Relaxed structures from a DFT study of the aqueous cleavage of the Y-O bond of Y(OH)F(H2O)-OY(OH)2(H2O) (a cluster model of Y2O3) by HF; 3 further explicit waters

They can include metastable forms and fragments. Learned potentials proposed many of the starting structures.

The reactants' complex (2 F, 14 H, 9 O and 2 Y atoms, singlet), relaxed in B3LYP-D4 in a continuum of water:
27
pbc="F F F"
O 3.289 -0.195 0.934
Y 1.289 0.817 0.013
O 2.328 2.651 -0.183
O 1.496 -0.048 -2.025
O -0.868 1.335 -0.473
Y -2.24 -0.283 -1.193
O -2.965 -0.29 1.056
O -0.818 -0.108 -3.066
F -4.095 -0.064 -2.162
F -1.084 -0.581 2.714
O 0.479 -1.359 0.723
O -1.426 -2.285 -0.88
O 0.552 1.32 2.269
H 3.969 0.358 1.35
H 2.878 3.439 -0.177
H 2.177 0.283 -2.627
H -0.152 -1.803 0.079
H -2.24 -0.41 1.758
H -1.264 2.029 0.073
H -0.87 -0.829 -3.712
H -0.08 -1.2 1.527
H 0.162 -0.093 -2.714
H -3.695 -0.876 1.31
H -1.139 -2.834 -1.623
H 3.208 -0.983 1.496
H 1.215 1.39 2.972
H -0.107 0.618 2.562

The products' complex (2 F, 14 H, 9 O and 2 Y atoms, singlet), relaxed in B3LYP-D4 in a continuum of water:
27
pbc="F F F"
O 0.263 -2.248 1.116
Y 1.511 -0.528 0.524
O 3.586 -0.945 0.781
O 0.713 0.476 2.508
O 1.31 1.761 -0.151
Y -2.371 0.62 0.274
O -1.441 0.074 -1.836
O -2.132 -1.715 0.449
F -4.393 1.104 0.049
F -1.221 2.427 0.108
O 1.886 1.316 -2.807
O -1.84 0.591 2.412
O 0.945 -0.867 -1.62
H 0.299 -2.576 2.025
H 4.05 -1.776 0.94
H 1.041 1.361 2.724
H 1.226 1.642 -3.436
H 1.546 0.424 -2.504
H 0.378 2.09 -0.056
H -1.168 -1.984 0.733
H 1.517 1.816 -1.116
H -2.333 -2.231 -0.347
H -1.383 0.803 -2.472
H -0.32 0.537 2.521
H -2.216 -0.091 2.987
H -0.5 -0.334 -1.789
H 1.047 -1.744 -2.016

An intermediate (2 F, 14 H, 9 O and 2 Y atoms, singlet), relaxed in B3LYP-D4 in a continuum of water:
27
pbc="F F F"
O 2.07 -0.59 0.177
Y 1.337 1.476 0.509
O 2.689 3.054 1.06
O 0.934 1.977 -1.617
O -0.885 1.125 0.766
Y -1.907 -0.505 -0.415
O 0.102 -1.588 -1.182
O -2.669 -2.051 -2.123
F -3.949 0.013 -0.25
F -1.723 -1.839 1.258
O 0.764 -1.711 2.314
O -1.354 1.004 -2.165
O 1.178 0.897 2.9
H 2.966 -0.867 -0.058
H 2.746 3.726 1.751
H 1.09 2.855 -1.991
H -0.157 -1.796 1.972
H 0.934 -1.244 -0.706
H -1.181 1.166 1.687
H -3.602 -2.313 -2.17
H 1.297 -1.454 1.519
H -2.157 -2.851 -2.326
H 0.281 -1.499 -2.13
H -0.423 1.433 -2.009
H -1.354 0.663 -3.071
H 0.985 -0.08 2.884
H 1.991 0.999 3.418

An intermediate (2 F, 14 H, 9 O and 2 Y atoms, singlet), relaxed in B3LYP-D4 in a continuum of water:
27
pbc="F F F"
O 0.421 -2.318 0.916
Y 1.76 -0.615 0.767
O 3.683 -1.248 1.342
O 1.152 0.56 2.537
O 0.451 1.226 -0.194
Y -2.089 1.031 0.023
O -2.054 0.65 -2.171
O -1.887 -1.352 0.293
F -4.148 0.931 0.48
F -1.961 3.146 -0.12
O 0.411 0.826 -2.794
O -1.351 0.994 2.284
O 2.115 -0.876 -1.603
H 0.398 -2.929 1.665
H 4.616 -1.249 1.576
H 1.447 0.331 3.429
H 0.571 1.482 -3.489
H -0.61 0.741 -2.665
H 0.729 2.088 0.16
H -0.995 -1.778 0.555
H 0.561 1.273 -1.189
H -2.237 -1.888 -0.434
H -2.484 -0.133 -2.543
H -0.348 0.811 2.45
H -1.839 0.422 2.896
H 1.516 -0.355 -2.198
H 2.172 -1.77 -1.973

An intermediate (2 F, 14 H, 9 O and 2 Y atoms, singlet), relaxed in B3LYP-D4 in a continuum of water:
27
pbc="F F F"
O 0.431 -2.339 0.927
Y 1.759 -0.627 0.761
O 3.705 -1.256 1.338
O 1.163 0.547 2.535
O 0.461 1.22 -0.196
Y -2.082 1.017 0.024
O -2.057 0.652 -2.173
O -1.868 -1.367 0.275
F -4.138 0.91 0.49
F -1.959 3.133 -0.111
O 0.409 0.823 -2.795
O -1.343 0.971 2.285
O 2.082 -0.912 -1.611
H 0.403 -2.922 1.698
H 4.556 -0.896 1.614
H 1.453 0.309 3.426
H 0.573 1.474 -3.492
H -0.612 0.741 -2.666
H 0.737 2.081 0.159
H -0.982 -1.796 0.549
H 0.568 1.267 -1.191
H -2.208 -1.899 -0.459
H -2.489 -0.128 -2.549
H -0.339 0.793 2.449
H -1.827 0.394 2.894
H 1.494 -0.378 -2.204
H 2.111 -1.81 -1.977
